Relaxed point defects in La15AgO24 (I4/m)

Each is one defect in a periodic cell, named by the atoms that it adds and removes. Nearby atoms may have rearranged, and its site needn't be the most stable one. Unless it was free, the lattice is the bulk crystal's, which may come from another functional.

O in place of one Ag atom (AgLa30O49, charge -2, atomic moments summing to 0.9 μB), loosely relaxed in r2SCAN:
80
Lattice="0 0 9.5598 0 -11.9331 0 11.9331 0 0" pbc="T T T"
La 5.916 -11.929 0.003
O 4.285 -7.065 -0.001
O 4.863 -4.271 -0.001
O 7.498 -10.563 1.491
O 1.557 -10.525 1.514
O 10.518 -10.349 1.497
O 1.357 -7.489 1.486
O 10.565 -4.436 1.487
O 1.411 -1.552 1.501
O 4.449 -1.363 1.5
O 10.372 -1.392 1.522
La 5.815 -8.832 1.959
La 8.844 -6.098 1.955
La 3.082 -5.835 1.961
La 6.095 -3.083 1.959
La 9.108 -11.745 2.818
La 0.158 -9.135 2.907
La 11.826 -2.802 2.877
La 2.761 -0.147 2.941
O 7.372 -7.516 3.23
O 4.415 -7.382 3.236
O 4.558 -4.428 3.227
O 4.646 -10.45 3.262
O 10.433 -7.282 3.263
O 1.484 -4.64 3.257
O 7.5 -4.564 3.255
O 7.346 -1.509 3.274
La 5.973 -11.93 4.772
O 1.938 -10.736 4.782
O 8.007 -10.733 4.781
O 10.739 -9.905 4.772
La 3.446 -8.915 4.778
La 8.889 -8.466 4.781
O 1.243 -7.925 4.777
La 5.937 -5.988 4.777
La 11.919 -5.962 4.779
O 10.677 -3.941 4.775
La 3.041 -3.461 4.779
La 8.449 -3.103 4.774
O 1.222 -1.975 4.774
O 4.014 -1.252 4.78
O 10.092 -1.249 4.78
O 11.14 -0.287 4.78
O 4.649 -10.448 6.292
O 7.369 -7.515 6.327
O 4.414 -7.382 6.319
O 10.434 -7.282 6.293
O 1.482 -4.64 6.299
O 7.499 -4.563 6.296
O 4.559 -4.428 6.328
O 7.344 -1.512 6.275
La 0.157 -9.143 6.641
La 2.768 -0.147 6.619
La 9.101 -11.748 6.743
La 11.826 -2.799 6.673
La 5.815 -8.83 7.601
La 8.841 -6.098 7.598
La 3.084 -5.833 7.593
La 6.095 -3.08 7.595
O 1.555 -10.526 8.042
O 10.373 -1.392 8.036
O 7.494 -10.564 8.071
O 10.517 -10.35 8.055
O 1.362 -7.492 8.06
O 10.561 -4.433 8.061
O 1.413 -1.555 8.052
O 4.451 -1.361 8.062
La 0.004 -5.959 9.548
La 0.022 -11.919 9.557
O 4.749 -9.9 9.556
La 9.029 -9.373 9.556
La 2.511 -9.026 9.556
O 7.072 -7.638 9.557
O 9.914 -7.158 9.556
Ag 5.966 -5.955 9.559
O 7.647 -4.843 9.556
O 2.016 -4.746 9.557
La 9.413 -2.891 9.559
La 2.912 -2.513 9.558
O 7.174 -1.99 9.556

O in place of one La atom (Ag2La29O49, charge +1, atomic moments summing to 1.8 μB), loosely relaxed in r2SCAN:
80
Lattice="0 0 9.5598 0 -11.9331 0 11.9331 0 0" pbc="T T T"
La 9.037 -9.396 0.002
O 9.934 -7.204 0.039
O 4.413 -7.118 0
La 2.893 -2.531 -0.001
O 7.173 -1.949 0.004
La 11.77 -0.141 0.031
La 6.05 -0.016 0.036
O 2.201 -9.723 0.057
O 2.023 -4.716 0.058
O 1.731 -10.374 1.163
O 1.133 -7.243 1.446
O 10.565 -4.449 1.404
O 7.509 -10.562 1.513
O 10.58 -10.417 1.516
O 1.416 -1.478 1.536
O 10.36 -1.474 1.502
O 4.441 -1.409 1.546
La 5.752 -8.792 1.929
La 8.86 -6.114 1.981
La 2.994 -5.931 1.964
La 6.092 -3.165 1.989
La 0.07 -8.783 2.697
La 9.115 -11.808 2.828
La 11.816 -2.969 2.807
La 2.939 -0.217 2.889
O 7.348 -7.546 3.22
O 4.541 -4.446 3.24
O 4.589 -10.455 3.272
O 4.38 -7.421 3.274
O 10.363 -7.314 3.349
O 7.538 -4.557 3.268
O 7.352 -1.526 3.278
O 1.504 -4.647 3.406
O 1.191 -7.967 4.634
O 10.76 -3.967 4.741
O 1.147 -1.654 4.732
La 6.032 -0.006 4.74
Ag 0.04 -11.896 4.79
O 8.014 -10.757 4.777
O 10.862 -10.213 4.822
La 3.406 -8.89 4.773
La 8.826 -8.527 4.772
La 5.939 -5.989 4.76
La 3.075 -3.461 4.789
La 8.528 -3.085 4.785
O 3.991 -1.214 4.808
O 10.297 -1.093 4.82
O 1.75 -10.836 4.888
La 0.099 -5.933 5.132
O 4.627 -10.444 6.272
O 7.321 -7.549 6.291
O 4.361 -7.405 6.291
O 10.332 -7.445 6.321
O 7.527 -4.569 6.29
O 4.559 -4.45 6.305
O 7.362 -1.515 6.277
O 1.562 -4.389 6.364
La 9.086 -11.765 6.738
La 0.116 -8.992 6.727
La 11.788 -2.745 6.683
La 3.004 -0.176 6.738
O 1.074 -7.04 7.501
La 5.754 -8.803 7.618
La 8.755 -6.162 7.604
La 6.096 -3.138 7.564
La 3.121 -5.864 7.653
O 10.503 -4.431 7.912
O 1.402 -1.394 8.049
O 7.511 -10.552 8.078
O 10.617 -10.4 8.06
O 4.469 -1.403 8.07
O 10.356 -1.411 8.073
O 1.739 -10.312 8.473
La 11.917 -5.921 9.398
O 7.118 -7.629 9.525
O 4.877 -4.276 9.525
La 9.389 -2.982 9.523
O 4.82 -10.115 9.551
Ag 6.01 -5.948 9.556
O 7.664 -4.784 9.553

O in place of one La atom (Ag2La29O49, charge -1), loosely relaxed in r2SCAN:
80
Lattice="0 0 9.5598 0 -11.9331 0 11.9331 0 0" pbc="T T T"
La 9.048 -9.411 0.004
O 7.136 -2.038 0.021
La 2.572 -9.003 0.114
La 11.861 -5.91 0.13
O 4.839 -4.288 0.158
O 10.443 -10.61 1.342
O 7.446 -10.596 1.441
O 10.512 -4.44 1.494
O 10.281 -1.535 1.462
O 1.365 -1.319 1.468
O 4.357 -1.375 1.554
La 8.719 -6.121 1.895
La 3.257 -5.696 1.876
La 5.817 -8.891 1.956
O 1.371 -7.403 2.049
La 6.074 -3.048 1.996
O 0.965 -8.81 2.15
O 2.207 -9.599 2.431
La 9.066 -11.814 2.763
La 11.753 -2.805 2.813
La 2.863 -0.191 2.954
O 1.555 -4.516 3.1
O 7.357 -7.58 3.193
O 4.419 -7.356 3.187
O 10.259 -7.129 3.234
O 7.503 -4.532 3.223
O 4.648 -10.527 3.271
O 4.561 -4.401 3.299
O 7.315 -1.509 3.309
La 0.047 -6.119 4.457
La 9.018 -8.529 4.641
O 1.144 -1.624 4.635
O 7.951 -10.728 4.698
La 3.338 -8.873 4.685
O 10.751 -4.037 4.729
O 10.289 -1.159 4.67
La 5.976 -6.038 4.759
La 3.046 -3.428 4.784
La 8.508 -3.088 4.757
O 3.934 -1.207 4.807
La 5.975 -0.004 4.824
Ag 11.919 -11.903 4.856
O 10.719 -10.352 5.136
O 1.617 -10.753 5.17
O 1.61 -7.543 5.56
O 10.519 -7.371 6.149
O 1.456 -4.587 6.132
O 7.483 -7.598 6.216
O 4.51 -7.419 6.205
O 4.57 -10.423 6.252
O 7.519 -4.582 6.251
O 4.463 -4.455 6.34
O 7.316 -1.581 6.281
La 9.084 -11.758 6.665
La 11.771 -2.967 6.671
La 0.173 -9.066 6.811
La 2.866 -0.086 6.852
La 2.829 -6.076 7.311
La 5.856 -8.852 7.517
La 8.901 -6.171 7.48
La 6.078 -3.192 7.598
O 7.459 -10.621 8.023
O 10.483 -10.404 8.042
O 1.406 -1.645 7.952
O 10.324 -1.475 7.974
O 10.612 -4.509 8.09
O 4.452 -1.416 8.097
O 1.56 -10.569 8.361
O 1.234 -7.568 8.453
O 7.585 -4.886 9.397
O 4.709 -9.965 9.493
O 7.012 -7.676 9.489
O 9.883 -7.161 9.465
O 4.207 -7.091 9.492
Ag 5.906 -5.995 9.489
O 1.966 -4.765 9.464
La 9.33 -2.976 9.504
La 11.714 -0.103 9.454
La 5.967 -0.016 9.52
La 2.836 -2.553 9.553

O in place of one La atom (Ag2La29O49, charge -3), loosely relaxed in r2SCAN:
80
Lattice="0 0 9.5598 0 -11.9331 0 11.9331 0 0" pbc="T T T"
La 9.013 -9.41 0.018
O 4.244 -7.092 0.014
La 5.903 -0.006 0.046
La 11.88 -11.902 0.059
La 11.878 -5.947 0.132
O 4.857 -4.267 0.119
La 2.413 -9.099 0.273
O 1.555 -10.814 1.431
O 10.355 -10.565 1.391
O 7.387 -10.594 1.501
O 10.509 -4.439 1.517
O 1.378 -1.711 1.498
O 10.312 -1.488 1.51
O 4.401 -1.4 1.533
O 1.112 -7.263 1.801
La 5.788 -8.82 1.919
La 8.741 -6.116 1.921
La 3.197 -5.766 1.917
La 6.083 -3.095 1.971
O 2.263 -7.888 2.494
La 9.06 -11.794 2.797
La 11.74 -2.851 2.844
La 2.741 -0.215 2.845
O 7.438 -7.643 3.146
O 4.505 -10.444 3.162
O 1.541 -4.551 3.215
O 4.637 -7.308 3.333
O 10.252 -7.098 3.304
O 7.5 -4.548 3.262
O 4.546 -4.379 3.29
O 7.319 -1.521 3.258
La 0.05 -6.108 4.49
La 5.926 -11.921 4.702
O 7.925 -10.725 4.745
La 3.333 -8.821 4.657
La 9.006 -8.519 4.674
O 1.126 -1.625 4.667
O 10.267 -1.153 4.717
Ag 11.91 -11.898 4.845
La 5.976 -6.015 4.815
O 10.722 -4.049 4.8
La 3.054 -3.427 4.808
La 8.5 -3.062 4.769
O 3.956 -1.236 4.852
O 1.635 -10.747 5.01
O 10.698 -10.352 5.132
O 1.608 -7.522 5.586
O 4.603 -10.427 6.163
O 7.452 -7.561 6.226
O 4.476 -7.441 6.244
O 10.487 -7.354 6.196
O 1.469 -4.574 6.197
O 7.285 -1.535 6.225
O 4.496 -4.477 6.343
O 7.553 -4.528 6.302
La 9.069 -11.751 6.716
La 11.771 -2.941 6.709
La 0.181 -9.074 6.81
La 2.87 -0.08 6.804
La 2.811 -6.109 7.358
La 5.809 -8.88 7.532
La 8.897 -6.15 7.515
La 6.08 -3.129 7.586
O 1.431 -1.625 7.961
O 10.293 -1.49 7.964
O 7.445 -10.608 8.07
O 1.56 -10.519 8.129
O 10.487 -10.387 8.09
O 10.604 -4.489 8.12
O 4.463 -1.383 8.094
O 1.207 -7.587 8.429
O 7.604 -4.859 9.441
O 1.989 -4.811 9.448
O 4.667 -9.949 9.452
O 7.013 -7.663 9.474
O 9.862 -7.157 9.496
Ag 5.916 -5.975 9.502
La 9.352 -2.928 9.53
La 2.861 -2.616 9.513
O 7.144 -2.007 9.549

O in place of one La atom (Ag2La29O49, charge -2, atomic moments summing to 0.9 μB), loosely relaxed in r2SCAN:
80
Lattice="0 0 9.5598 0 -11.9331 0 11.9331 0 0" pbc="T T T"
La 9.049 -9.402 0.047
O 4.23 -7.091 0.032
La 11.881 -11.925 0.075
O 4.843 -4.278 0.143
La 5.939 -0.014 0.068
La 2.496 -9.188 0.219
O 1.594 -10.823 1.423
O 10.375 -10.573 1.411
O 10.533 -4.432 1.442
O 7.41 -10.575 1.537
O 1.395 -1.725 1.499
O 10.326 -1.49 1.526
O 4.411 -1.399 1.531
O 0.895 -7.406 1.796
La 5.803 -8.807 1.904
La 8.779 -6.092 1.913
La 3.196 -5.712 1.908
La 6.087 -3.097 1.965
O 1.947 -7.847 2.543
La 9.094 -11.792 2.82
La 11.754 -2.885 2.815
La 2.747 -0.238 2.856
O 4.501 -10.438 3.136
O 7.412 -7.587 3.16
O 1.547 -4.612 3.247
O 7.504 -4.541 3.242
O 4.511 -7.33 3.251
O 10.295 -7.093 3.312
O 4.532 -4.391 3.295
O 7.332 -1.521 3.25
La 0.035 -6.076 4.613
La 5.947 -11.93 4.669
La 3.35 -8.863 4.683
La 9.022 -8.512 4.664
O 1.136 -1.63 4.661
O 7.935 -10.707 4.766
La 5.975 -6.035 4.77
O 10.72 -4.025 4.772
La 3.038 -3.445 4.845
La 8.493 -3.062 4.764
O 10.284 -1.147 4.753
Ag 11.928 -11.892 4.854
O 3.984 -1.268 4.851
O 1.664 -10.76 4.997
O 10.727 -10.336 5.139
O 1.628 -7.536 5.638
O 4.61 -10.433 6.132
O 7.457 -7.565 6.2
O 4.501 -7.451 6.227
O 10.489 -7.34 6.239
O 7.298 -1.534 6.225
O 1.437 -4.579 6.278
O 7.497 -4.549 6.263
O 4.467 -4.483 6.367
La 9.071 -11.738 6.732
La 11.75 -2.861 6.669
La 0.187 -9.08 6.834
La 2.898 -0.118 6.784
La 2.87 -6.111 7.391
La 5.857 -8.907 7.503
La 8.813 -6.149 7.518
La 6.068 -3.124 7.581
O 1.439 -1.626 7.947
O 10.534 -4.44 8.037
O 10.313 -1.447 7.986
O 7.476 -10.615 8.098
O 1.603 -10.527 8.116
O 10.515 -10.383 8.113
O 4.477 -1.374 8.096
O 1.249 -7.59 8.523
O 4.717 -9.96 9.424
O 7.591 -4.857 9.441
O 7.019 -7.661 9.452
O 9.862 -7.122 9.491
Ag 5.912 -5.979 9.515
La 11.827 -5.832 9.489
O 2 -4.809 9.501
La 9.346 -2.893 9.52
La 2.877 -2.597 9.501
O 7.14 -2.021 9.541

Ag in place of one O atom (Ag3La30O47, charge +1), loosely relaxed in r2SCAN:
80
Lattice="0 0 9.5598 0 -11.9331 0 11.9331 0 0" pbc="T T T"
O 7.977 -4.705 0.001
O 1.445 -10.627 1.546
O 7.48 -10.621 1.48
O 10.466 -10.335 1.526
O 1.339 -7.537 1.492
O 10.637 -4.443 1.496
O 1.428 -1.638 1.521
O 10.385 -1.381 1.541
O 4.446 -1.309 1.487
La 8.851 -6.046 1.933
La 6.101 -3.053 1.955
La 3.011 -5.823 2.096
La 6.002 -8.964 2.217
La 9.072 -11.776 2.826
La 0.1 -9.078 2.841
La 11.767 -2.845 2.83
La 2.821 -0.197 2.835
O 4.409 -7.43 3.229
O 4.578 -10.473 3.3
O 7.428 -7.488 3.293
O 10.443 -7.31 3.279
O 1.492 -4.61 3.297
O 7.503 -4.525 3.262
O 4.516 -4.392 3.265
O 7.343 -1.489 3.29
Ag 11.912 -11.923 4.777
O 1.645 -10.794 4.776
O 7.865 -10.617 4.775
O 10.766 -10.267 4.777
La 3.389 -8.894 4.772
La 8.923 -8.47 4.775
O 1.216 -7.941 4.778
La 11.872 -5.958 4.777
La 5.992 -5.915 4.775
O 10.691 -3.948 4.775
La 3.053 -3.404 4.775
La 8.497 -3.046 4.778
O 1.12 -1.643 4.774
O 3.941 -1.239 4.779
O 10.244 -1.11 4.777
La 5.953 -0.062 4.771
O 4.579 -10.472 6.244
O 7.428 -7.484 6.255
O 4.409 -7.431 6.317
O 10.441 -7.311 6.275
O 1.491 -4.609 6.251
O 7.502 -4.525 6.292
O 4.516 -4.391 6.286
O 7.339 -1.487 6.258
La 9.065 -11.774 6.725
La 0.099 -9.078 6.713
La 11.767 -2.846 6.72
La 2.822 -0.194 6.72
La 6.004 -8.967 7.327
La 3.009 -5.823 7.45
La 8.853 -6.047 7.622
La 6.1 -3.049 7.594
O 1.444 -10.626 8.005
O 10.462 -10.334 8.026
O 1.428 -1.639 8.028
O 10.385 -1.379 8.006
O 7.479 -10.62 8.077
O 1.339 -7.537 8.059
O 10.637 -4.443 8.053
O 4.446 -1.306 8.066
Ag 4.576 -7.548 9.548
La 5.914 -11.899 9.557
O 4.654 -9.662 9.551
La 9.014 -9.352 9.558
La 2.261 -9.205 9.556
O 7.058 -7.607 9.553
O 9.955 -7.164 9.557
La 0.016 -5.947 9.554
Ag 6.125 -5.73 9.553
O 2.164 -4.899 9.553
O 4.942 -4.071 9.555
La 9.399 -2.874 9.552
La 2.935 -2.585 9.555
O 7.158 -1.882 9.556
La 11.87 -0.078 9.553

Ag in place of one O atom (Ag3La30O47, charge +3), relaxed in r2SCAN:
80
Lattice="0 0 9.5598 0 -11.9331 0 11.9331 0 0" pbc="T T T"
La 9.089 -9.374 0.036
Ag 5.974 -5.995 0.019
O 7.174 -2.026 0.027
O 4.305 -7.126 0.061
O 1.939 -4.851 0.145
O 4.792 -4.365 0.089
O 10.655 -4.445 1.253
O 4.446 -1.358 1.436
O 7.516 -10.59 1.467
O 1.422 -1.459 1.475
O 10.347 -1.469 1.513
O 10.565 -10.422 1.573
O 1.757 -10.159 1.706
La 8.831 -6.087 1.888
La 5.852 -8.884 1.973
La 3.304 -5.705 1.964
La 6.122 -3.045 1.993
Ag 0.058 -5.997 2.348
La 11.805 -2.846 2.75
La 9.028 -11.838 2.806
La 2.942 -0.123 2.803
La 0.105 -9.249 3.034
O 7.448 -7.542 3.183
O 4.394 -7.394 3.232
O 10.519 -7.357 3.216
O 7.55 -4.55 3.224
O 4.683 -10.445 3.328
O 1.567 -4.723 3.329
O 4.551 -4.363 3.301
O 7.336 -1.528 3.349
O 10.772 -4.027 4.602
La 8.862 -8.519 4.745
O 1.13 -1.708 4.72
O 1.651 -10.829 4.778
O 7.974 -10.696 4.772
La 3.433 -8.882 4.774
O 1.192 -7.972 4.806
La 5.978 -5.974 4.769
La 8.533 -3.119 4.793
O 3.963 -1.258 4.75
O 10.29 -1.179 4.831
Ag 0.01 -0.047 4.788
La 5.982 -0.03 4.83
O 10.814 -10.314 4.855
La 3.045 -3.436 4.855
La 11.928 -5.97 5.222
O 7.357 -7.556 6.198
O 4.582 -10.447 6.294
O 4.392 -7.403 6.319
O 7.455 -4.607 6.254
O 4.509 -4.413 6.338
O 7.38 -1.542 6.336
O 10.413 -7.373 6.394
O 1.427 -4.614 6.542
La 11.726 -2.705 6.628
La 9.067 -11.756 6.739
La 2.887 -0.18 6.728
La 0.157 -9.155 6.807
La 5.865 -8.88 7.551
La 8.656 -6.183 7.602
La 6.114 -3.116 7.599
La 3.212 -5.848 7.684
O 10.388 -4.379 7.748
O 1.395 -1.589 8.003
O 4.447 -1.416 8.036
O 1.607 -10.56 8.094
O 7.529 -10.537 8.064
O 10.549 -10.388 8.092
O 1.381 -7.512 8.135
O 10.396 -1.366 8.063
La 11.836 -5.746 8.941
O 4.797 -9.957 9.529
La 2.678 -9.111 9.481
O 7.141 -7.625 9.481
O 10.014 -7.114 9.538
O 7.621 -4.854 9.523
La 9.35 -2.881 9.492
La 2.879 -2.543 9.533
La 6.004 -0.019 9.509
La 11.885 -0.049 9.53

Ag in place of one O atom (Ag3La30O47, charge +5), loosely relaxed in r2SCAN:
80
Lattice="0 0 9.5598 0 -11.9331 0 11.9331 0 0" pbc="T T T"
O 4.725 -10.011 0.046
La 8.978 -9.404 0.028
O 9.99 -7.18 0.025
O 7.501 -4.854 0.02
La 9.425 -2.933 0.009
O 7.177 -2.04 0.024
La 11.833 -11.858 0.11
La 2.537 -9.053 0.104
La 6.028 -0.019 0.105
La 11.847 -5.997 0.192
O 4.613 -4.425 0.171
La 2.84 -2.657 0.541
O 7.464 -10.683 1.509
O 10.549 -4.479 1.548
O 10.323 -1.43 1.543
O 1.308 -1.347 1.535
O 1.524 -10.432 1.631
O 10.5 -10.372 1.564
O 1.353 -7.396 1.723
O 4.35 -1.557 1.776
La 3.3 -6.008 1.922
La 5.876 -8.945 1.994
La 8.745 -6.156 1.951
La 6.228 -3.223 1.954
O 1.845 -4.12 2.36
La 0.053 -9.116 2.834
La 11.716 -2.774 2.823
La 9.032 -11.845 2.88
La 2.79 -0.035 2.919
O 4.437 -7.5 3.199
O 4.632 -10.505 3.304
O 7.377 -7.575 3.297
O 10.388 -7.356 3.276
O 4.687 -4.583 3.296
O 7.595 -4.607 3.294
O 7.321 -1.59 3.331
La 3.148 -3.295 4.309
La 3.448 -8.934 4.741
La 6.083 -6.077 4.736
La 11.71 -6.077 4.696
O 1.095 -1.598 4.728
Ag 11.903 -11.872 4.827
O 7.95 -10.8 4.832
La 8.851 -8.599 4.821
O 10.771 -4 4.77
La 8.49 -3.096 4.813
O 10.269 -1.125 4.849
La 5.954 -0.095 4.809
O 1.611 -10.674 4.865
O 10.819 -10.186 4.854
O 3.88 -1.21 4.906
O 1.57 -7.5 5.398
O 4.538 -7.446 6.164
O 10.446 -7.288 6.201
O 1.698 -4.301 6.2
O 4.531 -10.477 6.316
O 7.496 -4.629 6.312
O 4.384 -4.254 6.34
O 7.454 -7.622 6.375
O 7.314 -1.607 6.356
La 11.663 -2.818 6.659
La 9.021 -11.822 6.813
La 2.827 -0.032 6.8
La 0.11 -9.031 6.871
La 2.882 -6.275 7.113
Ag 3.001 -3.097 7.202
La 5.825 -8.898 7.628
La 8.836 -6.148 7.615
La 6.202 -3.217 7.691
O 1.566 -1.964 8.042
O 1.502 -10.554 8.142
O 10.439 -10.328 8.084
O 10.654 -4.478 8.103
O 4.238 -1.748 8.101
O 10.442 -1.401 8.095
O 7.417 -10.652 8.168
O 1.261 -7.456 8.326
O 4.177 -7.133 9.35
Ag 5.849 -6.026 9.515
O 7.062 -7.649 9.555

Ag in place of one O atom (Ag3La30O47, charge +2, atomic moments summing to 0.9 μB), relaxed in r2SCAN:
80
Lattice="0 0 9.5598 0 -11.9331 0 11.9331 0 0" pbc="T T T"
La 5.923 -11.906 0
O 1.459 -10.62 1.534
O 7.487 -10.62 1.477
O 10.474 -10.337 1.524
O 1.34 -7.544 1.484
O 10.634 -4.442 1.491
O 1.416 -1.637 1.518
O 10.372 -1.381 1.538
O 4.44 -1.304 1.491
La 8.881 -6.037 1.978
La 6.093 -3.026 1.981
La 2.999 -5.83 2.097
La 6 -8.999 2.267
La 9.073 -11.769 2.831
La 0.116 -9.087 2.843
La 11.757 -2.846 2.83
La 2.808 -0.2 2.839
O 4.406 -7.44 3.213
O 4.566 -10.484 3.308
O 7.438 -7.49 3.294
O 10.455 -7.312 3.273
O 1.489 -4.617 3.29
O 7.501 -4.52 3.261
O 4.511 -4.398 3.261
O 7.342 -1.48 3.292
Ag 11.905 -11.926 4.776
O 1.634 -10.792 4.776
O 7.822 -10.586 4.78
O 10.753 -10.276 4.776
La 3.38 -8.896 4.776
La 8.94 -8.47 4.776
O 1.227 -7.941 4.777
La 11.884 -5.968 4.772
La 6.002 -5.906 4.775
O 10.686 -3.965 4.776
La 3.047 -3.409 4.774
La 8.503 -3.042 4.774
O 1.115 -1.645 4.773
O 3.939 -1.256 4.778
O 10.241 -1.114 4.776
La 5.94 -0.08 4.767
O 4.57 -10.487 6.233
O 7.438 -7.489 6.255
O 4.407 -7.443 6.343
O 10.455 -7.309 6.275
O 1.488 -4.616 6.254
O 7.5 -4.518 6.291
O 4.51 -4.398 6.287
O 7.337 -1.479 6.254
La 9.069 -11.768 6.722
La 0.113 -9.086 6.709
La 11.76 -2.847 6.72
La 2.812 -0.201 6.714
La 6.006 -9.007 7.277
La 2.995 -5.828 7.448
La 8.882 -6.037 7.572
La 6.088 -3.023 7.567
O 1.46 -10.618 8.015
O 10.473 -10.336 8.028
O 1.417 -1.638 8.034
O 10.371 -1.383 8.012
O 7.487 -10.623 8.084
O 1.34 -7.544 8.068
O 10.634 -4.441 8.061
O 4.44 -1.3 8.067
Ag 4.655 -7.555 9.544
O 4.697 -9.661 9.551
La 9.028 -9.373 9.556
La 2.302 -9.198 9.556
O 6.994 -7.542 9.559
O 9.89 -7.149 9.555
La 0.014 -5.97 9.555
Ag 6.165 -5.659 9.556
O 2.162 -4.911 9.553
O 7.959 -4.69 9.557
O 4.931 -4.085 9.555
La 9.407 -2.852 9.557
La 2.925 -2.57 9.556
O 7.148 -1.905 9.554
La 11.879 -0.068 9.554

Ag in place of one O atom (Ag3La30O47, charge +4, atomic moments summing to 0.9 μB), loosely relaxed in r2SCAN:
80
Lattice="0 0 9.5598 0 -11.9331 0 11.9331 0 0" pbc="T T T"
La 9.09 -9.386 0.013
O 4.325 -7.138 0.033
Ag 5.978 -5.991 0.004
O 1.943 -4.876 0.15
O 4.787 -4.37 0.072
O 10.719 -4.486 1.327
O 4.447 -1.36 1.438
O 7.519 -10.587 1.45
O 10.572 -10.44 1.548
O 10.34 -1.503 1.532
O 1.415 -1.432 1.501
O 1.806 -10.085 1.755
La 8.753 -6.135 1.864
La 3.329 -5.714 1.936
La 5.846 -8.896 1.965
La 6.126 -3.044 1.984
Ag 0.006 -5.92 2.458
La 9.014 -11.833 2.796
La 11.81 -2.754 2.831
La 2.957 -0.103 2.802
La 0.09 -9.265 3.017
O 7.442 -7.561 3.186
O 4.401 -7.388 3.219
O 10.519 -7.319 3.156
O 7.552 -4.561 3.201
O 4.691 -10.441 3.335
O 1.54 -4.692 3.276
O 4.546 -4.357 3.282
O 7.335 -1.53 3.331
O 10.79 -4.03 4.637
O 1.167 -7.923 4.737
O 1.635 -10.799 4.806
O 7.977 -10.701 4.763
O 10.802 -10.315 4.84
La 3.426 -8.869 4.755
La 8.844 -8.532 4.755
La 5.971 -5.978 4.769
La 3.063 -3.42 4.843
La 8.528 -3.125 4.775
O 1.145 -1.688 4.761
O 3.964 -1.259 4.75
O 10.304 -1.188 4.823
Ag 0.01 -0.036 4.809
La 5.978 -0.026 4.833
La 11.909 -5.96 5.318
O 7.356 -7.567 6.2
O 7.468 -4.611 6.249
O 4.564 -10.437 6.29
O 4.395 -7.392 6.298
O 4.518 -4.404 6.312
O 7.376 -1.55 6.309
O 10.403 -7.399 6.394
O 1.437 -4.599 6.55
La 9.052 -11.773 6.736
La 11.725 -2.705 6.658
La 2.889 -0.179 6.741
La 0.167 -9.189 6.784
La 5.848 -8.879 7.548
La 8.653 -6.188 7.605
La 6.117 -3.109 7.581
La 3.232 -5.838 7.668
O 10.418 -4.41 7.796
O 7.521 -10.537 8.046
O 1.378 -1.583 8.027
O 4.441 -1.427 8.042
O 1.591 -10.573 8.112
O 10.554 -10.404 8.065
O 1.393 -7.523 8.081
O 10.364 -1.393 8.089
La 11.868 -5.805 8.956
O 4.789 -9.974 9.525
La 2.682 -9.112 9.463
O 7.157 -7.612 9.493
O 10.02 -7.119 9.542
O 7.624 -4.841 9.53
La 9.352 -2.911 9.515
La 2.87 -2.539 9.548
La 11.875 -0.065 9.516
La 6.004 -0.02 9.508
O 7.215 -2.015 9.558

La in place of one O atom (Ag2La31O47, charge +1), loosely relaxed in r2SCAN:
80
Lattice="0 0 9.5598 0 -11.9331 0 11.9331 0 0" pbc="T T T"
La 6.02 -11.866 0.049
O 1.966 -4.766 0.006
La 0.002 -11.842 0.084
La 9.089 -9.333 0.11
O 4.162 -6.96 0.074
O 7.166 -1.954 0.098
La 2.656 -9.154 0.209
O 10.727 -4.46 0.907
O 1.446 -1.601 1.129
La 0.095 -6.635 1.341
O 4.444 -1.531 1.377
O 7.586 -10.578 1.537
O 10.385 -1.421 1.469
O 1.621 -10.702 1.605
O 10.644 -10.341 1.716
La 8.681 -5.976 1.667
La 5.96 -8.819 1.888
O 1.878 -7.89 2.096
La 3.272 -5.822 2.057
La 6.135 -2.972 2.108
La 0.027 -3.004 2.471
La 2.89 -0.395 2.814
La 9.152 -11.838 2.854
O 1.198 -5.127 2.933
O 7.552 -7.453 3.081
O 10.683 -7.309 3.075
O 4.717 -10.478 3.152
La 0.388 -9.461 3.244
O 4.647 -7.346 3.224
O 7.603 -4.523 3.17
O 7.339 -1.506 3.353
O 4.529 -4.376 3.495
O 1.404 -2.131 4.227
O 10.757 -3.912 4.398
O 1.966 -10.817 4.649
La 6.14 -6.052 4.62
O 8.049 -10.606 4.72
La 3.521 -8.827 4.664
La 9.026 -8.443 4.668
La 6.045 -11.812 4.766
La 11.9 -5.957 4.795
La 8.577 -3.068 4.828
Ag 0.128 -0.047 4.753
O 4.126 -1.278 4.859
O 10.164 -1.1 4.888
O 10.808 -9.892 5.114
La 3.129 -3.334 5.149
O 1.342 -7.925 5.169
O 7.47 -7.525 6.149
O 4.748 -10.266 6.158
O 4.517 -7.251 6.236
O 7.264 -4.549 6.198
La 11.703 -2.512 6.279
O 7.471 -1.46 6.348
O 10.482 -7.036 6.406
O 1.213 -4.712 6.444
La 3.01 -11.847 6.723
La 9.202 -11.609 6.698
La 0.115 -8.962 6.982
O 4.107 -3.983 7.274
O 10.125 -4.06 7.427
O 1.707 -1.757 7.41
La 5.974 -8.79 7.572
La 8.58 -6.09 7.579
La 6.214 -2.921 7.607
La 3.104 -6.062 7.67
O 10.576 -1.246 7.986
O 1.635 -10.486 8.13
O 7.551 -10.517 8.102
O 4.614 -1.094 8.053
O 10.556 -10.304 8.212
La 11.817 -5.31 8.309
O 1.208 -7.437 8.567
La 2.935 -2.557 9.185
O 10.149 -7.021 9.449
O 7.61 -4.669 9.446
La 9.383 -2.708 9.361
O 4.863 -9.82 9.482
O 7.332 -7.691 9.462
Ag 5.853 -5.777 9.559
